Relaxed structures: CaPt3B

In CaPt3B, every Ca atom was replaced by Sr, Ba or La. Each began in the structure of CaPt3B, and the atoms and the lattice relaxed within its symmetry.

CaPt3B (P4mm), relaxed in PBEsol (our DFT code):
{"group": "P4mm", "cell": {"a": 3.974, "c": 4.878}, "sites": [["B", "1b", 0.5, 0.5, 0.6951], ["Ca", "1a", 0, 0, 0.0024], ["Pt", "1b", 0.5, 0.5, 0.1111], ["Pt", "2c", 0, 0.5, 0.5137]]}

CaPt3B (P4mm), relaxed in AM05 (VASP):
{"group": "P4mm", "cell": {"a": 3.974, "c": 4.861}, "sites": [["B", "1b", 0.5, 0.5, 0.6942], ["Ca", "1a", 0, 0, 0.0025], ["Pt", "1b", 0.5, 0.5, 0.112], ["Pt", "2c", 0, 0.5, 0.5136]]}

CaPt3B (P4mm), relaxed in TM (VASP):
{"group": "P4mm", "cell": {"a": 3.993, "c": 4.849}, "sites": [["B", "1b", 0.5, 0.5, 0.6922], ["Ca", "1a", 0, 0, 0.0023], ["Pt", "1b", 0.5, 0.5, 0.1119], ["Pt", "2c", 0, 0.5, 0.5148]]}

CaPt3B (P4mm), relaxed in HSE06 (our DFT code):
{"group": "P4mm", "cell": {"a": 3.999, "c": 4.893}, "sites": [["B", "1b", 0.5, 0.5, 0.6911], ["Ca", "1a", 0, 0, 0.0056], ["Pt", "1b", 0.5, 0.5, 0.1071], ["Pt", "2c", 0, 0.5, 0.516]]}

SrPt3B (P4mm), relaxed in PBEsol (our DFT code):
{"group": "P4mm", "cell": {"a": 4.034, "c": 4.965}, "sites": [["B", "1b", 0.5, 0.5, 0.6954], ["Pt", "1b", 0.5, 0.5, 0.1137], ["Pt", "2c", 0, 0.5, 0.513], ["Sr", "1a", 0, 0, 0.0009]]}

SrPt3B (P4mm), relaxed in AM05 (VASP):
{"group": "P4mm", "cell": {"a": 4.036, "c": 4.949}, "sites": [["B", "1b", 0.5, 0.5, 0.6944], ["Pt", "1b", 0.5, 0.5, 0.1149], ["Pt", "2c", 0, 0.5, 0.5128], ["Sr", "1a", 0, 0, 0.001]]}

SrPt3B (P4mm), relaxed in TM (VASP):
{"group": "P4mm", "cell": {"a": 4.056, "c": 4.938}, "sites": [["B", "1b", 0.5, 0.5, 0.6932], ["Pt", "1b", 0.5, 0.5, 0.1153], ["Pt", "2c", 0, 0.5, 0.5135], ["Sr", "1a", 0, 0, 0.0004]]}

BaPt3B (P4mm), relaxed in PBEsol (our DFT code):
{"group": "P4mm", "cell": {"a": 4.082, "c": 5.1}, "sites": [["B", "1b", 0.5, 0.5, 0.6927], ["Ba", "1a", 0, 0, 0.0025], ["Pt", "1b", 0.5, 0.5, 0.1145], ["Pt", "2c", 0, 0.5, 0.5131]]}

BaPt3B (P4mm), relaxed in AM05 (VASP):
{"group": "P4mm", "cell": {"a": 4.08, "c": 5.084}, "sites": [["B", "1b", 0.5, 0.5, 0.692], ["Ba", "1a", 0, 0, 0.0027], ["Pt", "1b", 0.5, 0.5, 0.1153], ["Pt", "2c", 0, 0.5, 0.5129]]}

BaPt3B (P4mm), relaxed in TM (VASP):
{"group": "P4mm", "cell": {"a": 4.104, "c": 5.074}, "sites": [["B", "1b", 0.5, 0.5, 0.6917], ["Ba", "1a", 0, 0, 0.0013], ["Pt", "1b", 0.5, 0.5, 0.117], ["Pt", "2c", 0, 0.5, 0.513]]}

LaPt3B (P4mm), relaxed in PBEsol (our DFT code):
{"group": "P4mm", "cell": {"a": 4.007, "c": 5.092}, "sites": [["B", "1b", 0.5, 0.5, 0.6988], ["La", "1a", 0, 0, 0.9973], ["Pt", "1b", 0.5, 0.5, 0.1139], ["Pt", "2c", 0, 0.5, 0.5129]]}

LaPt3B (P4mm), relaxed in AM05 (VASP):
{"group": "P4mm", "cell": {"a": 4.001, "c": 5.077}, "sites": [["B", "1b", 0.5, 0.5, 0.6987], ["La", "1a", 0, 0, 0.9973], ["Pt", "1b", 0.5, 0.5, 0.1147], ["Pt", "2c", 0, 0.5, 0.5126]]}

LaPt3B (P4mm), relaxed in TM (VASP):
{"group": "P4mm", "cell": {"a": 4.021, "c": 5.075}, "sites": [["B", "1b", 0.5, 0.5, 0.6987], ["La", "1a", 0, 0, 0.9958], ["Pt", "1b", 0.5, 0.5, 0.1162], ["Pt", "2c", 0, 0.5, 0.5126]]}

LaPt3B (P4mm), relaxed in HSE06 (our DFT code):
{"group": "P4mm", "cell": {"a": 4.038, "c": 5.102}, "sites": [["B", "1b", 0.5, 0.5, 0.694], ["La", "1a", 0, 0, 0.0027], ["Pt", "1b", 0.5, 0.5, 0.1103], ["Pt", "2c", 0, 0.5, 0.5144]]}

SrPt3B (P4mm), held on the lattice of CaPt3B, relaxed in r2SCAN (our DFT code):
{"group": "P4mm", "cell": {"a": 3.987, "c": 4.94}, "sites": [["B", "1b", 0.5, 0.5, 0.6978], ["Pt", "1b", 0.5, 0.5, 0.1138], ["Pt", "2c", 0, 0.5, 0.5127], ["Sr", "1a", 0, 0, 0.999]]}

SrPt3B (P4mm), held on the lattice of CaPt3B, relaxed in PBEsol (our DFT code):
{"group": "P4mm", "cell": {"a": 3.974, "c": 4.878}, "sites": [["B", "1b", 0.5, 0.5, 0.6954], ["Pt", "1b", 0.5, 0.5, 0.1147], ["Pt", "2c", 0, 0.5, 0.5126], ["Sr", "1a", 0, 0, 0.0006]]}

SrPt3B (P4mm), held on the lattice of CaPt3B, relaxed in AM05 (VASP):
{"group": "P4mm", "cell": {"a": 3.974, "c": 4.861}, "sites": [["B", "1b", 0.5, 0.5, 0.6946], ["Pt", "1b", 0.5, 0.5, 0.1157], ["Pt", "2c", 0, 0.5, 0.5125], ["Sr", "1a", 0, 0, 0.0006]]}

SrPt3B (P4mm), held on the lattice of CaPt3B, relaxed in TM (VASP):
{"group": "P4mm", "cell": {"a": 3.993, "c": 4.849}, "sites": [["B", "1b", 0.5, 0.5, 0.693], ["Pt", "1b", 0.5, 0.5, 0.1159], ["Pt", "2c", 0, 0.5, 0.5133], ["Sr", "1a", 0, 0, 0.0004]]}
